Relaxed crystal structures

KLiSO4 (P63), relaxed in r2SCAN0:
{"group": "P6_3", "cell": {"a": 5.085, "c": 8.658}, "sites": [["K", "2a", 0, 0, 0], ["Li", "2b", "1/3", "2/3", 0.8143], ["S", "2b", "1/3", "2/3", 0.203], ["O", "2b", "1/3", "2/3", 0.0336], ["O", "6c", 0.3382, 0.3964, 0.2579]]}

KLiBeF4 (P63), relaxed in r2SCAN0:
{"group": "P6_3", "cell": {"a": 4.992, "c": 8.551}, "sites": [["K", "2a", 0, 0, 0], ["Li", "2b", "1/3", "2/3", 0.8052], ["Be", "2b", "1/3", "2/3", 0.1973], ["F", "2b", "1/3", "2/3", 0.0169], ["F", "6c", 0.3353, 0.375, 0.2529]]}

K2LiAlF6 (P63mc), relaxed in r2SCAN0:
{"group": "P6_3mc", "cell": {"a": 5.544, "c": 9.129}, "sites": [["K", "2a", 0, 0, 0.01], ["K", "2b", "1/3", "2/3", 0.2834], ["Li", "2b", "1/3", "2/3", 0.9375], ["Al", "2b", "1/3", "2/3", 0.6536], ["F", "6c", 0.4877, 0.5123, 0.5407], ["F", "6c", 0.1844, 0.8156, 0.7719]]}

KLiSiF6 (P63mc), relaxed in r2SCAN0:
{"group": "P6_3mc", "cell": {"a": 5.401, "c": 9.229}, "sites": [["K", "2b", "1/3", "2/3", 0.283], ["Li", "2b", "1/3", "2/3", 0.9395], ["Si", "2b", "1/3", "2/3", 0.6454], ["F", "6c", 0.481, 0.519, 0.5406], ["F", "6c", 0.19, 0.81, 0.755]]}

KLiSiF6 (Cmc21), relaxed in r2SCAN:
{"group": "Cmc2_1", "cell": {"a": 5.579, "b": 10.59, "c": 7.527}, "sites": [["K", "4a", 0, 0.0868, 0], ["Li", "4a", 0, 0.3607, 0.2499], ["Si", "4a", 0, 0.3614, 0.7619], ["F", "4a", 0, 0.3555, 0.9853], ["F", "4a", 0, 0.3653, 0.5373], ["F", "8b", 0.2108, 0.4782, 0.7649], ["F", "8b", 0.2181, 0.2503, 0.7571]]}

K2LiAlF6 (P-3m1), relaxed in r2SCAN0:
{"group": "P-3m1", "cell": {"a": 5.537, "c": 13.55}, "sites": [["K", "2c", 0, 0, 0.2521], ["K", "2d", "1/3", "2/3", 0.1047], ["K", "2d", "1/3", "2/3", 0.4117], ["Li", "1b", 0, 0, 0.5], ["Li", "2d", "1/3", "2/3", 0.8567], ["Al", "1a", 0, 0, 0], ["Al", "2d", "1/3", "2/3", 0.6614], ["F", "6i", 0.1543, 0.8457, 0.9238], ["F", "6i", 0.4821, 0.5179, 0.7427], ["F", "6i", 0.1786, 0.8214, 0.5867]]}

KLiSiF6 (P63mc), relaxed in r2SCAN0:
{"group": "P6_3mc", "cell": {"a": 5.365, "c": 17.996}, "sites": [["K", "2b", "1/3", "2/3", 0.0145], ["K", "2a", 0, 0, 0.2652], ["Li", "2a", 0, 0, 0.0938], ["Li", "2b", "1/3", "2/3", 0.8295], ["Si", "2b", "1/3", "2/3", 0.2028], ["Si", "2a", 0, 0, 0.4453], ["F", "6c", 0.856, 0.144, 0.0019], ["F", "6c", 0.1852, 0.8148, 0.1483], ["F", "6c", 0.4816, 0.5184, 0.2565], ["F", "6c", 0.8512, 0.1488, 0.3919]]}

KLi2AlF6 (P63mc), relaxed in r2SCAN:
{"group": "P6_3mc", "cell": {"a": 5.518, "c": 9.423}, "sites": [["Li", "2a", 0, 0, 0.27], ["K", "2b", "1/3", "2/3", 0.3511], ["Li", "2b", "1/3", "2/3", 1.0045], ["Al", "2b", "1/3", "2/3", 0.7001], ["F", "6c", 0.49, 0.51, 0.5973], ["F", "6c", 0.1824, 0.8176, 0.8208]]}

K2LiAlF6 (P63mc), relaxed in r2SCAN0:
{"group": "P6_3mc", "cell": {"a": 5.516, "c": 27.025}, "sites": [["K", "2a", 0, 0, 0.002], ["K", "2b", "1/3", "2/3", 0.0774], ["K", "2b", "1/3", "2/3", 0.6715], ["K", "2a", 0, 0, 0.2534], ["K", "2b", "1/3", "2/3", 0.335], ["K", "2b", "1/3", "2/3", 0.921], ["Li", "2b", "1/3", "2/3", 0.5552], ["Li", "2b", "1/3", "2/3", 0.2098], ["Li", "2a", 0, 0, 0.3766], ["Al", "2a", 0, 0, 0.1291], ["Al", "2b", "1/3", "2/3", 0.7947], ["Al", "2b", "1/3", "2/3", 0.4584], ["F", "6c", 0.5176, 0.4824, -0.0008], ["F", "6c", 0.8455, 0.1545, 0.0903], ["F", "6c", 0.155, 0.845, 0.167], ["F", "6c", 0.5123, 0.4877, 0.2559], ["F", "6c", 0.8213, 0.1787, 0.3331], ["F", "6c", 0.1783, 0.8217, 0.4209]]}
